Relaxed surfaces of Ge7Se12F4 (P-4)

Miller indices refer to the conventional cell with roughly a = 5.5 Å, c = 17.8 Å. A slab's termination, or an adsorbate's site, needn't be the most stable one. Unless it was free, the lattice is the bulk crystal's, which may come from another functional.

A (001) slab (4 F, 7 Ge and 12 Se atoms), relaxed in r2SCAN+rVV10:
23
Lattice="5.5041 0 0 0 5.5041 0 0 0 30.6672" pbc="T T F"
F 0.875 1.677 6.809
F 4.629 3.827 6.809
Ge 0 2.752 7.825
Se 4.073 1.279 8.93
Se 1.431 4.225 8.93
Ge 2.752 2.752 10.226
Se 1.304 1.392 11.512
Se 4.2 4.112 11.512
Ge 2.752 0 12.771
Se 4.125 1.439 14.056
Se 1.379 4.065 14.056
Ge 0 0 15.334
Se 1.439 1.379 16.611
Se 4.065 4.125 16.611
Ge 0 2.752 17.896
Se 4.112 1.304 19.155
Se 1.392 4.2 19.155
Ge 2.752 2.752 20.441
Se 1.279 1.431 21.737
Se 4.225 4.073 21.737
Ge 2.752 0 22.842
F 3.827 0.875 23.858
F 1.677 4.629 23.858

A (001) slab (8 F, 14 Ge and 24 Se atoms), relaxed in r2SCAN+rVV10 with the first 24 atoms held:
46
Lattice="5.5041 0 0 0 5.5041 0 0 0 48.6137" pbc="T T F"
Ge 0 0 15.334
Se 1.445 1.377 16.582
Se 4.059 4.127 16.582
Ge 0 2.752 17.834
Se 4.116 1.302 19.069
Se 1.388 4.202 19.069
Ge 2.752 2.752 20.328
Se 1.279 1.417 21.592
Se 4.225 4.087 21.592
Ge 2.752 0 22.708
F 3.801 0.913 23.717
F 1.703 4.591 23.717
F 0.913 1.703 24.897
F 4.591 3.801 24.897
Ge 0 2.752 25.905
Se 4.087 1.279 27.022
Se 1.417 4.225 27.022
Ge 2.752 2.752 28.286
Se 1.302 1.388 29.545
Se 4.202 4.116 29.545
Ge 2.752 0 30.779
Se 4.127 1.445 32.031
Se 1.377 4.059 32.031
Ge 0 0 33.28
F 0.876 1.678 6.812
F 4.628 3.826 6.812
Ge 0 2.752 7.827
Se 4.073 1.278 8.931
Se 1.431 4.226 8.931
Ge 2.752 2.752 10.225
Se 1.304 1.392 11.508
Se 4.2 4.113 11.508
Ge 2.752 0 12.766
Se 4.13 1.439 14.046
Se 1.374 4.065 14.046
Se 1.439 1.374 34.567
Se 4.065 4.13 34.567
Ge 0 2.752 35.847
Se 4.113 1.304 37.105
Se 1.392 4.2 37.105
Ge 2.752 2.752 38.389
Se 1.278 1.431 39.683
Se 4.226 4.073 39.683
Ge 2.752 0 40.787
F 3.826 0.876 41.801
F 1.678 4.628 41.801
